Relaxed structures: P63mc MgTe(10-10) on Pm-3m SrTiO3(100)

3 cells of MgTe(10-10) on 7 of SrTiO3(100), with [1-21-3] along [012]; the film is strained by +4.9% and +0.0% in the plane and −2.3% along its normal. The learned potential PET-MAD placed the film on the substrate, for up to three pairs of terminations. DFT then relaxed up to 6 Å on each side of the interface, with the rest of the substrate held and the rest of the film rigid, and the same atoms of each slab alone.

The interface (30 Mg, 105 O, 35 Sr, 30 Te and 35 Ti atoms), relaxed in r2SCAN+rVV10:
235
Lattice="3.902 7.804 0 -11.7059 3.902 0 0 0 50.4" pbc="T T F"
O -1.954 1.948 6.993
O -9.758 5.85 6.993
O -5.856 5.85 6.993
O -1.954 5.85 6.993
O 1.948 5.85 6.993
O -5.856 9.752 6.993
O -1.954 9.752 6.993
Sr -11.702 3.904 7.202
Sr -7.8 3.904 7.202
Sr -3.898 3.904 7.202
Sr 0.004 3.904 7.202
Sr -7.8 7.806 7.202
Sr -3.898 7.806 7.202
Sr 0.004 7.806 7.202
O -3.903 1.949 8.94
O -0.001 1.949 8.94
Ti -5.852 1.952 8.894
Ti -1.95 1.952 8.894
O -9.756 3.9 8.938
O -5.854 3.9 8.938
O -1.952 3.9 8.938
O 1.95 3.9 8.938
Ti -9.754 5.854 8.894
O -7.805 5.851 8.94
Ti -5.852 5.854 8.894
O -3.903 5.851 8.94
Ti -1.95 5.854 8.894
O -0.001 5.851 8.94
Ti 1.952 5.854 8.894
O -5.854 7.802 8.938
O -1.952 7.802 8.938
O 1.95 7.802 8.938
O -7.805 9.753 8.94
Ti -5.852 9.756 8.894
O -3.903 9.753 8.94
O -1.952 1.949 10.905
Sr -11.704 3.903 10.947
Sr -7.802 3.903 10.947
Sr -3.9 3.903 10.947
Sr 0.002 3.903 10.947
O -9.756 5.851 10.905
O -5.854 5.851 10.905
O -1.952 5.851 10.905
O 1.95 5.851 10.905
Sr -7.802 7.805 10.947
Sr -3.9 7.805 10.947
Sr 0.002 7.805 10.947
O -5.854 9.753 10.905
O -1.952 9.753 10.905
Ti -5.853 1.951 12.84
O -3.902 1.951 12.84
Ti -1.951 1.951 12.84
O 0 1.951 12.84
O -9.755 3.902 12.84
O -5.853 3.902 12.84
O -1.951 3.902 12.84
O 1.951 3.902 12.84
Ti -9.755 5.853 12.84
O -7.804 5.853 12.84
Ti -5.853 5.853 12.84
O -3.902 5.853 12.84
Ti -1.951 5.853 12.84
O 0 5.853 12.84
Ti 1.951 5.853 12.84
O -5.853 7.804 12.84
O -1.951 7.804 12.84
O 1.951 7.804 12.84
O -7.804 9.755 12.84
Ti -5.853 9.755 12.84
O -3.902 9.755 12.84
Sr 0 0 14.791
O -5.853 1.951 14.791
O -1.951 1.951 14.791
Sr -7.804 3.902 14.791
Sr -3.902 3.902 14.791
Sr 0 3.902 14.791
O -9.755 5.853 14.791
O -5.853 5.853 14.791
O -1.951 5.853 14.791
O 1.951 5.853 14.791
Sr -7.804 7.804 14.791
Sr -3.902 7.804 14.791
Sr 0 7.804 14.791
O -5.853 9.755 14.791
Ti -5.853 1.951 16.742
O -3.902 1.951 16.742
Ti -1.951 1.951 16.742
O 0 1.951 16.742
O -9.755 3.902 16.742
O -5.853 3.902 16.742
O -1.951 3.902 16.742
O 1.951 3.902 16.742
Ti -9.755 5.853 16.742
O -7.804 5.853 16.742
Ti -5.853 5.853 16.742
O -3.902 5.853 16.742
Ti -1.951 5.853 16.742
O 0 5.853 16.742
Ti 1.951 5.853 16.742
O -5.853 7.804 16.742
O -1.951 7.804 16.742
O 1.951 7.804 16.742
O -7.804 9.755 16.742
Ti -5.853 9.755 16.742
O -3.902 9.755 16.742
Sr 0 0 18.693
O -5.853 1.951 18.693
O -1.951 1.951 18.693
Sr -7.804 3.902 18.693
Sr -3.902 3.902 18.693
Sr 0 3.902 18.693
O -9.755 5.853 18.693
O -5.853 5.853 18.693
O -1.951 5.853 18.693
O 1.951 5.853 18.693
Sr -7.804 7.804 18.693
Sr -3.902 7.804 18.693
Sr 0 7.804 18.693
O -5.853 9.755 18.693
O -3.89 5.851 20.536
Ti -1.959 1.946 20.619
O 0.001 1.933 20.587
O -1.929 3.905 20.615
Ti -5.874 5.848 20.6
Ti -1.985 5.842 20.602
O -5.85 7.813 20.601
O 1.946 7.829 20.644
Ti -5.899 9.732 20.596
O -7.783 9.765 20.594
O -3.882 1.975 20.652
O -9.725 3.875 20.663
O -5.861 3.922 20.651
Ti -9.781 5.845 20.659
O -7.789 5.865 20.695
O -0.001 5.858 20.684
Ti 1.907 5.856 20.687
O -9.754 7.796 20.67
O -1.932 7.803 20.671
O -3.902 9.735 20.688
Ti -1.975 9.736 20.682
Sr -3.937 3.867 22.526
O -5.801 2.002 22.598
O -1.862 2.018 22.645
Sr -7.867 3.807 22.609
Sr -0.019 3.858 22.621
O -9.873 5.792 22.576
O -2.09 5.788 22.562
O 2.077 5.915 22.557
O -5.633 5.963 22.553
Sr -7.884 7.846 22.593
Sr -3.908 7.818 22.64
Sr 3.851 7.802 22.575
Sr 0.011 7.858 22.664
O -5.943 9.651 22.68
O -7.752 5.803 24.051
O -0.006 5.853 24.163
Ti -5.957 5.816 24.344
Ti -2.001 5.836 24.388
O -9.755 7.8 24.4
Ti -9.746 5.858 24.515
O -1.925 7.806 24.451
O -3.914 9.743 24.458
Ti -5.963 9.764 24.531
Ti -1.988 1.936 24.563
O -3.814 2.095 24.574
O -9.797 3.855 24.621
O -5.736 3.974 24.56
O -3.851 5.768 24.566
Ti 1.774 5.754 24.592
O 2.041 7.861 24.566
Ti -2.108 9.653 24.611
O 0.113 1.83 24.689
O -1.967 3.961 24.709
O -7.839 9.875 24.682
O -5.884 7.753 24.863
Mg -3.915 3.913 25.726
Mg 3.76 7.779 25.842
Mg -5.977 7.571 26.876
Te -8.431 6.054 27.086
Te 1.117 6.095 27.247
Te -5.635 2.143 27.315
Te -1.374 2.019 27.612
Te -3.864 5.958 27.822
Te -6.423 10.091 27.82
Mg -1.334 7.292 28.024
Mg -7.88 3.527 28.12
Mg 0.97 3.457 28.061
Mg -2.137 1.463 30.318
Mg -4.687 5.375 30.463
Mg -7.368 9.28 30.454
Te 1.911 3.93 30.649
Te -7.128 3.994 30.723
Te -0.662 7.84 30.656
Te -2.666 3.916 31.729
Te -5.267 7.818 31.729
Te 3.837 7.818 31.729
Mg -9.332 5.343 31.76
Mg -0.228 5.343 31.76
Mg -2.829 9.245 31.76
Mg -3.481 3.392 34.347
Mg -6.082 7.294 34.347
Mg 3.023 7.294 34.347
Te -8.519 5.865 34.378
Te 0.586 5.865 34.378
Te -2.016 9.767 34.378
Te -1.365 1.965 35.582
Mg -8.032 3.392 35.613
Mg 1.073 3.392 35.613
Te -3.966 5.867 35.582
Mg -1.529 7.294 35.613
Te -6.568 9.769 35.582
Mg -2.18 1.441 38.201
Te -7.218 3.914 38.231
Te 1.886 3.914 38.231
Mg -4.781 5.343 38.201
Te -0.715 7.816 38.231
Mg -7.383 9.245 38.201
Te -2.683 3.909 39.437
Mg -9.355 5.324 39.407
Mg -0.25 5.324 39.407
Te -5.284 7.811 39.437
Te 3.82 7.811 39.437
Mg -2.852 9.226 39.407
Mg -3.453 3.376 42.124
Te -8.578 5.824 42.073
Te 0.526 5.824 42.073
Mg -6.054 7.277 42.124
Mg 3.051 7.277 42.124
Te -2.075 9.726 42.073
Mg -8.436 3.115 42.663
Mg 0.669 3.115 42.663
Mg -1.933 7.017 42.663
Te -1.531 1.825 43.452
Te -4.133 5.727 43.452
Te -6.734 9.629 43.452

The strained slab of P63mc MgTe(10-10) alone (30 Mg and 30 Te atoms), relaxed in r2SCAN+rVV10:
60
Lattice="3.902 7.804 0 -11.7059 3.902 0 0 0 30.24" pbc="T T F"
Te -8.707 5.712 6.647
Te 0.396 5.713 6.646
Te -2.205 9.615 6.647
Mg -3.913 3.1 7.456
Mg -6.514 7.004 7.456
Mg 2.59 7.003 7.456
Te -1.447 1.912 8.032
Mg -8.029 3.36 7.967
Mg 1.077 3.361 7.967
Te -4.05 5.813 8.033
Mg -1.526 7.263 7.967
Te -6.651 9.716 8.034
Mg -2.229 1.409 10.692
Te -7.265 3.893 10.662
Te 1.84 3.892 10.661
Mg -4.831 5.311 10.692
Te -0.761 7.795 10.662
Mg -7.432 9.213 10.693
Te -2.689 3.905 11.871
Mg -9.356 5.331 11.902
Mg -0.251 5.331 11.902
Te -5.29 7.807 11.871
Te 3.814 7.807 11.871
Mg -2.852 9.233 11.902
Mg -3.504 3.381 14.489
Te -8.542 5.854 14.52
Te 0.562 5.854 14.52
Mg -6.105 7.282 14.489
Mg 2.999 7.282 14.489
Te -2.039 9.755 14.52
Te -1.388 1.954 15.724
Te -3.99 5.856 15.724
Te -6.591 9.758 15.724
Mg -8.055 3.38 15.755
Mg 1.05 3.38 15.755
Mg -1.552 7.282 15.755
Mg -2.203 1.43 18.343
Mg -4.804 5.332 18.343
Mg -7.406 9.233 18.343
Te -7.241 3.902 18.373
Te 1.863 3.902 18.373
Te -0.738 7.804 18.373
Mg -9.378 5.313 19.549
Mg -0.273 5.313 19.549
Mg -2.875 9.214 19.549
Te -2.706 3.897 19.579
Te -5.308 7.799 19.579
Te 3.797 7.799 19.579
Te -8.601 5.812 22.215
Te 0.503 5.812 22.215
Te -2.098 9.714 22.215
Mg -3.476 3.364 22.266
Mg -6.077 7.266 22.266
Mg 3.028 7.266 22.266
Mg -8.459 3.103 22.805
Mg 0.645 3.103 22.805
Mg -1.956 7.005 22.805
Te -1.554 1.813 23.594
Te -4.156 5.715 23.594
Te -6.757 9.617 23.594

The interface (30 Mg, 105 O, 35 Sr, 30 Te and 35 Ti atoms), relaxed in r2SCAN+rVV10:
235
Lattice="3.902 7.804 0 -11.7059 3.902 0 0 0 50.4" pbc="T T F"
O -3.856 1.979 6.889
O 0.046 1.979 6.889
O -9.717 3.936 6.883
O -5.815 3.936 6.883
O -1.913 3.936 6.883
O -7.758 5.881 6.889
O -3.856 5.881 6.889
O 0.046 5.881 6.889
O -9.717 7.838 6.883
O -5.815 7.838 6.883
O -1.913 7.838 6.883
O 1.989 7.838 6.883
O -7.758 9.783 6.889
O -3.856 9.783 6.889
Ti -2.012 1.905 6.977
Ti -9.816 5.807 6.977
Ti -5.914 5.807 6.977
Ti -2.012 5.807 6.977
Ti 1.89 5.807 6.977
Ti -5.914 9.709 6.977
Ti -2.012 9.709 6.977
Sr -7.839 3.886 8.717
Sr -3.937 3.886 8.717
Sr -0.035 3.886 8.717
Sr -7.839 7.788 8.717
Sr -3.937 7.788 8.717
Sr -0.035 7.788 8.717
Sr 3.867 7.788 8.717
O -5.834 1.957 8.817
O -1.932 1.957 8.817
O -9.736 5.859 8.817
O -5.834 5.859 8.817
O -1.932 5.859 8.817
O 1.969 5.859 8.817
O -5.834 9.761 8.817
Ti -1.994 1.948 10.785
O -3.88 1.952 10.768
O 0.022 1.952 10.768
O -9.727 3.902 10.768
O -5.825 3.902 10.768
O -1.923 3.902 10.768
Ti -9.798 5.85 10.785
Ti -5.896 5.85 10.785
Ti -1.994 5.85 10.785
Ti 1.908 5.85 10.785
O -7.782 5.854 10.768
O -3.88 5.854 10.768
O 0.022 5.854 10.768
O -9.727 7.804 10.768
O -5.825 7.804 10.768
O -1.923 7.804 10.768
O 1.979 7.804 10.768
O -7.782 9.755 10.768
Ti -5.896 9.752 10.785
O -3.88 9.755 10.768
Ti -1.994 9.752 10.785
Sr 0 0 12.707
O -5.853 1.951 12.707
O -1.951 1.951 12.707
Sr -7.804 3.902 12.707
Sr -3.902 3.902 12.707
Sr 0 3.902 12.707
O -9.755 5.853 12.707
O -5.853 5.853 12.707
O -1.951 5.853 12.707
O 1.951 5.853 12.707
Sr -7.804 7.804 12.707
Sr -3.902 7.804 12.707
Sr 0 7.804 12.707
O -5.853 9.755 12.707
Ti -5.853 1.951 14.658
O -3.902 1.951 14.658
Ti -1.951 1.951 14.658
O 0 1.951 14.658
O -9.755 3.902 14.658
O -5.853 3.902 14.658
O -1.951 3.902 14.658
O 1.951 3.902 14.658
Ti -9.755 5.853 14.658
O -7.804 5.853 14.658
Ti -5.853 5.853 14.658
O -3.902 5.853 14.658
Ti -1.951 5.853 14.658
O 0 5.853 14.658
Ti 1.951 5.853 14.658
O -5.853 7.804 14.658
O -1.951 7.804 14.658
O 1.951 7.804 14.658
O -7.804 9.755 14.658
Ti -5.853 9.755 14.658
O -3.902 9.755 14.658
Sr 0 0 16.609
O -5.853 1.951 16.609
O -1.951 1.951 16.609
Sr -7.804 3.902 16.609
Sr -3.902 3.902 16.609
Sr 0 3.902 16.609
O -9.755 5.853 16.609
O -5.853 5.853 16.609
O -1.951 5.853 16.609
O 1.951 5.853 16.609
Sr -7.804 7.804 16.609
Sr -3.902 7.804 16.609
Sr 0 7.804 16.609
O -5.853 9.755 16.609
Ti -5.853 1.951 18.56
O -3.902 1.951 18.56
Ti -1.951 1.951 18.56
O 0 1.951 18.56
O -9.755 3.902 18.56
O -5.853 3.902 18.56
O -1.951 3.902 18.56
O 1.951 3.902 18.56
Ti -9.755 5.853 18.56
O -7.804 5.853 18.56
Ti -5.853 5.853 18.56
O -3.902 5.853 18.56
Ti -1.951 5.853 18.56
O 0 5.853 18.56
Ti 1.951 5.853 18.56
O -5.853 7.804 18.56
O -1.951 7.804 18.56
O 1.951 7.804 18.56
O -7.804 9.755 18.56
Ti -5.853 9.755 18.56
O -3.902 9.755 18.56
Sr -0.001 0 20.481
O -5.849 1.98 20.515
O -1.931 1.95 20.492
Sr -7.806 3.904 20.468
Sr -3.885 3.913 20.474
Sr -0.037 3.896 20.482
O -5.88 5.83 20.475
O 1.951 5.775 20.547
O -1.919 5.853 20.473
Sr -7.767 7.806 20.481
Sr -3.921 7.781 20.463
Sr 0.005 7.796 20.47
O -5.871 9.78 20.481
O -9.764 5.927 20.556
O -9.751 3.936 22.434
O -3.903 5.837 22.372
O -5.855 7.807 22.41
O -1.936 7.84 22.391
O 1.949 7.772 22.403
Ti -1.949 9.742 22.414
Ti -1.955 1.944 22.545
O -3.924 1.966 22.478
O 0.038 1.978 22.542
O -5.869 3.878 22.477
O -1.95 3.897 22.493
Ti -5.847 5.833 22.5
Ti -1.958 5.84 22.496
O 0.018 5.823 22.466
Ti 1.934 5.846 22.472
Ti -9.73 5.864 22.477
O -7.81 5.866 22.457
O -7.837 9.741 22.497
Ti -5.856 9.745 22.517
O -3.885 9.753 22.46
O -9.738 7.805 22.693
Sr -7.769 3.847 24.213
Sr -11.695 3.899 24.183
Sr -3.915 7.742 24.18
Sr -0.057 7.832 24.226
Sr -3.904 3.915 24.31
Sr -0.089 3.928 24.347
O -5.826 5.858 24.337
O -1.969 6.001 24.301
Sr -7.695 7.78 24.322
O -5.879 9.794 24.333
O -1.967 1.837 24.352
O -9.574 5.729 24.642
O 1.845 6.012 24.63
O -1.966 9.725 24.611
Mg 1.824 6.275 26.543
Mg -9.431 5.52 26.558
Mg -2.193 9.592 26.558
Te -2.11 4.232 27.109
Te -4.514 8.164 27.291
Te -11.555 3.97 27.421
Te -6.896 4.277 27.686
Te -0.222 7.902 27.766
Te -9.219 7.901 27.941
Mg -4.296 5.541 28.096
Mg -1.959 1.814 28.236
Mg -6.748 9.288 28.323
Mg -7.553 3.574 30.436
Mg -1.138 7.405 30.491
Mg 1.471 3.533 30.606
Te -3.576 5.997 30.75
Te -0.945 2.129 30.799
Te -6.07 9.971 30.876
Te -5.537 2.088 31.829
Te -8.138 5.99 31.829
Te 0.966 5.99 31.829
Mg -3.099 3.515 31.859
Mg -5.7 7.417 31.859
Mg 3.404 7.417 31.859
Mg -8.953 5.466 34.447
Mg 0.151 5.466 34.447
Mg -2.45 9.368 34.447
Te -11.39 4.037 34.478
Te -2.285 4.037 34.478
Te -4.887 7.939 34.478
Mg -1.798 1.564 35.712
Te -6.838 4.039 35.682
Mg -4.4 5.466 35.712
Te -9.439 7.941 35.682
Te -0.334 7.941 35.682
Mg -7.001 9.368 35.712
Te -0.985 2.086 38.331
Mg -7.653 3.515 38.3
Mg 1.452 3.515 38.3
Te -3.586 5.988 38.331
Mg -1.149 7.417 38.3
Te -6.187 9.89 38.331
Te -5.554 2.08 39.537
Mg -3.121 3.496 39.506
Te -8.155 5.982 39.537
Te 0.949 5.982 39.537
Mg -5.723 7.398 39.506
Mg 3.382 7.398 39.506
Te -11.449 3.996 42.173
Te -2.345 3.996 42.173
Mg -8.925 5.449 42.224
Mg 0.18 5.45 42.224
Te -4.946 7.898 42.173
Mg -2.422 9.351 42.224
Mg -2.203 1.287 42.763
Mg -4.804 5.189 42.763
Mg -7.405 9.091 42.763
Te -7.003 3.899 43.551
Te -9.605 7.801 43.551
Te -0.5 7.801 43.551
